Relaxed surfaces of Y2GaSe (Cmcm)

Miller indices refer to the conventional cell with roughly a = 4.3 Å, b = 22.4 Å, c = 4.0 Å. A slab's termination, or an adsorbate's site, needn't be the most stable one. Unless it was free, the lattice is the bulk crystal's, which may come from another functional.

A (010) slab (2 Ga, 2 Se and 4 Y atoms), relaxed in RPBE:
8
Lattice="4.102 0 0 0 4.2771 0 0 0 23.9962" pbc="T T F"
Se 1.025 0 7.529
Y 3.076 2.139 8.131
Y 1.025 0 10.499
Ga 3.076 2.139 11.104
Ga 1.025 2.139 12.892
Y 3.076 0 13.498
Y 1.025 2.139 15.865
Se 3.076 0 16.468

A (010) slab with O added as an adsorbate (8 Ga, 1 O, 8 Se and 16 Y atoms), relaxed in RPBE with the first 16 atoms held:
33
Lattice="0 8.5542 0 -8.2039 -4.2771 0 0 0 23.9962" pbc="T T F"
Se -7.178 0 6.279
Se -3.076 0 6.279
Se -7.178 4.277 6.279
Se -3.076 4.277 6.279
Y -5.127 -2.139 6.881
Y -5.127 2.139 6.881
Y -1.025 2.139 6.881
Y -1.025 6.416 6.881
Y -7.178 0 9.249
Y -3.076 0 9.249
Y -7.178 4.277 9.249
Y -3.076 4.277 9.249
Ga -5.127 -2.139 9.854
Ga -5.127 2.139 9.854
Ga -1.025 2.139 9.854
Ga -1.025 6.416 9.854
Ga -7.191 -2.139 11.644
Ga -7.21 2.139 11.624
Ga -3.046 2.138 11.626
Ga -3.063 6.416 11.645
Y -5.128 -0.05 12.187
Y -5.127 4.327 12.187
Y -1.026 4.277 12.25
Y -1.025 0 12.25
Y -7.297 2.139 14.599
Y -2.962 2.138 14.601
Se -5.131 0.367 14.97
Se -5.13 3.911 14.97
Y -3.436 6.417 15.15
Y -6.808 -2.139 15.154
Se -1.027 0 15.266
Se -1.028 4.277 15.265
O -5.121 -2.138 16.342

A (010) slab (8 Ga, 8 Se and 16 Y atoms), relaxed in RPBE with the first 16 atoms held:
32
Lattice="0 8.5542 0 -8.2039 -4.2771 0 0 0 23.9962" pbc="T T F"
Se -7.178 0 6.279
Se -3.076 0 6.279
Se -7.178 4.277 6.279
Se -3.076 4.277 6.279
Y -5.127 -2.139 6.881
Y -5.127 2.139 6.881
Y -1.025 2.139 6.881
Y -1.025 6.416 6.881
Y -7.178 0 9.249
Y -3.076 0 9.249
Y -7.178 4.277 9.249
Y -3.076 4.277 9.249
Ga -5.127 -2.139 9.854
Ga -5.127 2.139 9.854
Ga -1.025 2.139 9.854
Ga -1.025 6.416 9.854
Ga -7.179 -2.139 11.638
Ga -7.179 2.139 11.638
Ga -3.076 2.138 11.638
Ga -3.076 6.416 11.638
Y -5.128 0.004 12.248
Y -1.025 -0.001 12.247
Y -5.127 4.273 12.248
Y -1.026 4.277 12.246
Y -7.169 -2.139 14.609
Y -7.184 2.139 14.613
Y -3.071 2.138 14.613
Y -3.085 6.417 14.609
Se -5.128 -0.004 15.222
Se -1.025 0 15.217
Se -5.127 4.282 15.222
Se -1.025 4.277 15.216
